Relaxed crystal structures

Fe5NbO10 (P-1), relaxed in r2SCAN+U:
{"group": "P-1", "cell": {"a": 5.687, "b": 5.084, "c": 7.129, "alpha": 89.29, "beta": 109.13, "gamma": 116.48}, "sites": [["Nb", "1a", 0, 0, 0], ["Fe", "1b", 0, 0, 0.5], ["Fe", "2i", 0.2832, 0.6387, 0.2364], ["Fe", "2i", 0.2578, 0.6363, 0.7159], ["O", "2i", -0.0029, 0.8054, 0.2459], ["O", "2i", 0.1641, 0.424, 0.445], ["O", "2i", 0.1704, 0.7546, 0.9515], ["O", "2i", 0.3721, 0.0302, 0.6504], ["O", "2i", 0.3757, 0.34, 0.1555]]}

Fe4WO9 (P-1), relaxed in r2SCAN+U:
{"group": "P-1", "cell": {"a": 5.58, "b": 8.561, "c": 7.159, "alpha": 69.73, "beta": 108.53, "gamma": 105.46}, "sites": [["W", "1a", 0, 0, 0], ["W", "1b", 0, 0, 0.5], ["Fe", "2i", 0.3583, 0.7722, 0.3571], ["Fe", "2i", 0.3573, 0.7796, 0.8509], ["Fe", "2i", 0.7217, 0.5653, 0.6855], ["Fe", "2i", 0.7297, 0.57, 0.1859], ["O", "2i", 0.0813, 0.9273, 0.2989], ["O", "2i", 0.7539, 0.1267, 0.9696], ["O", "2i", 0.415, 0.6805, 0.6572], ["O", "2i", 0.4088, 0.3669, 0.632], ["O", "2i", 0.0769, 0.5859, 0.3076], ["O", "2i", 0.7308, 0.8065, -0.0088], ["O", "2i", 0.353, 0.0235, 0.6393], ["O", "2i", 0.0242, 0.2247, 0.3258], ["O", "2i", 0.6949, 0.4551, 0.9739]]}

SrFe2O4 (Pnma), relaxed in r2SCAN+U:
{"group": "Pnma", "cell": {"a": 9.483, "b": 3.076, "c": 10.926}, "sites": [["Sr", "4c", 0.7557, 0.25, 0.655], ["Fe", "4c", 0.4207, 0.25, 0.1048], ["Fe", "4c", 0.4322, 0.25, 0.6093], ["O", "4c", 0.2078, 0.25, 0.1516], ["O", "4c", 0.1139, 0.25, 0.4811], ["O", "4c", 0.5219, 0.25, 0.7822], ["O", "4c", 0.4258, 0.25, 0.4268]]}

Fe2TiO5 (C2/c), relaxed in HSE06:
{"group": "C2/c", "cell": {"a": 10.127, "b": 4.998, "c": 7.031, "beta": 111.18}, "sites": [["Ti", "4a", 0, 0, 0], ["Fe", "8f", 0.1356, 0.4951, 0.229], ["O", "4e", 0, 0.8143, 0.25], ["O", "8f", 0.082, 0.3327, 0.4508], ["O", "8f", 0.1846, 0.8484, 0.6508]]}

Fe2TaO5 (P-1), relaxed in r2SCAN+U:
{"group": "P-1", "cell": {"a": 5.815, "b": 5.177, "c": 7.264, "alpha": 88.3, "beta": 109.65, "gamma": 116.99}, "sites": [["Ta", "1a", 0, 0, 0], ["Ta", "1b", 0, 0, 0.5], ["Fe", "2i", 0.2728, 0.6247, 0.227], ["Fe", "2i", 0.2714, 0.6345, 0.7297], ["O", "2i", 0.0042, 0.8297, 0.2535], ["O", "2i", 0.1425, 0.4035, 0.4308], ["O", "2i", 0.1699, 0.7601, 0.9649], ["O", "2i", 0.3747, 0.0571, 0.6458], ["O", "2i", 0.3626, 0.3393, 0.1475]]}

Fe2TiO5 (Pbcn), relaxed in r2SCAN+U:
{"group": "Pbcn", "cell": {"a": 9.483, "b": 5.075, "c": 7.034}, "sites": [["Ti", "4a", 0, 0, 0], ["Fe", "8d", 0.1336, 0.4896, 0.1468], ["O", "4c", 0, 0.8049, 0.25], ["O", "8d", 0.0742, 0.3363, 0.404], ["O", "8d", 0.1834, 0.8676, 0.5806]]}

Fe2TiO5 (P-1), relaxed in r2SCAN+U:
{"group": "P-1", "cell": {"a": 5.638, "b": 10.084, "c": 7.106, "alpha": 89.82, "beta": 109.01, "gamma": 116.96}, "sites": [["Ti", "2i", 0.114, 0.9043, 0.1258], ["Ti", "2i", 0.1233, 0.9109, 0.6297], ["Fe", "2i", 0.3893, 0.7212, 0.3416], ["Fe", "2i", 0.3781, 0.7216, 0.8369], ["Fe", "2i", 0.1507, 0.4087, 0.1017], ["Fe", "2i", 0.1495, 0.4114, 0.604], ["O", "2i", 0.1193, 0.8136, 0.3626], ["O", "2i", 0.2624, 0.7681, 0.061], ["O", "2i", 0.7347, 0.7303, 0.9664], ["O", "2i", 0.9535, 0.7019, 0.6656], ["O", "2i", 0.7495, 0.895, 0.4561], ["O", "2i", 0.9224, 0.0186, 0.1428], ["O", "2i", 0.4964, 0.9299, 0.7674], ["O", "2i", 0.1007, 0.4948, 0.8459], ["O", "2i", 0.504, 0.4207, 0.7318], ["O", "2i", 0.7199, 0.3788, 0.4447]]}

Fe2TiO5 (Cmc21), relaxed in r2SCAN+U:
{"group": "Cmc2_1", "cell": {"a": 3.734, "b": 9.806, "c": 9.997}, "sites": [["Fe", "4a", 0, 0.138, 0], ["Fe", "4a", 0, 0.189, 0.3184], ["Ti", "4a", 0, 0.133, 0.6289], ["O", "4a", 0, 0.0461, 0.1822], ["O", "4a", 0, 0.0494, 0.4525], ["O", "4a", 0, 0.2364, 0.8112], ["O", "4a", 0, 0.3037, 0.4971], ["O", "4a", 0, 0.3163, 0.1395]]}
